Relaxed surfaces of BaThP2 (R-3m)

Miller indices refer to the conventional cell with roughly a = 4.3 Å, c = 21.6 Å. A slab's termination, or an adsorbate's site, needn't be the most stable one. Unless it was free, the lattice is the bulk crystal's, which may come from another functional.

A (10-14) slab (5 Ba, 10 P and 5 Th atoms), relaxed in r2SCAN:
20
Lattice="4.3342 0 0 0 8.9254 0 0 0 28.5614" pbc="T T F"
Ba 2.167 2.586 7.971
P 0 5.127 8.018
P 0 0.099 8.254
Th 2.167 7.027 8.254
P 2.167 7.2 11.051
Th 0 0.297 11.154
Ba 0 4.699 11.188
P 2.167 2.256 11.309
P 0 0.377 14.099
Th 2.167 2.358 14.281
Ba 2.167 6.821 14.281
P 0 4.339 14.462
P 2.167 2.46 17.252
Ba 0 0.017 17.373
Th 0 4.42 17.408
P 2.167 6.442 17.51
P 0 4.617 20.308
Th 2.167 6.615 20.307
P 0 8.514 20.543
Ba 2.167 2.13 20.59

A (10-17) slab (12 Ba, 24 P and 12 Th atoms), relaxed in r2SCAN:
48
Lattice="8.6684 0 0 -2.1671 11.4596 0 0 0 30.3239" pbc="T T F"
Ba 6.503 10.95 7.957
P -0.075 8.975 8.812
P 4.411 8.974 8.812
Th 2.167 7.183 9.282
Th 6.505 7.081 9.391
P 0.039 5.214 9.607
P 4.295 5.247 9.623
Ba 2.205 2.909 10.314
Ba 6.46 2.893 10.306
P -0.001 0.556 10.967
P 4.335 0.577 11.199
Th 0.027 10.081 11.479
Th 4.307 10.078 11.477
P 2.166 8.105 11.922
P 6.503 8.1 12.011
Ba 0.013 5.733 12.792
Ba 4.322 5.741 12.803
P 6.506 3.395 13.54
P 2.164 3.399 13.591
Th 4.337 1.439 13.94
Th -0.001 1.453 13.922
P 4.361 10.949 14.295
P -0.026 10.95 14.292
Ba 2.164 8.598 15.161
Ba 6.504 8.614 15.162
P 0.026 6.262 16.032
P 4.307 6.263 16.029
Th 2.169 4.299 16.401
Th 6.499 4.313 16.384
P 0.004 2.354 16.733
P 4.329 2.358 16.784
Ba 2.154 0.02 17.531
Ba 6.513 0.012 17.521
P 2.165 9.113 18.313
P 6.502 9.107 18.402
Th -0.027 7.132 18.845
Th 4.361 7.135 18.846
P 6.5 5.176 19.125
P 2.169 5.197 19.357
Ba -0.038 2.844 20.01
Ba 4.375 2.86 20.018
P 2.128 0.539 20.717
P 6.54 0.505 20.701
Th 2.163 10.131 20.933
Th 6.502 10.029 21.042
P 0.075 8.238 21.511
P 4.257 8.238 21.512
Ba 2.165 6.262 22.367
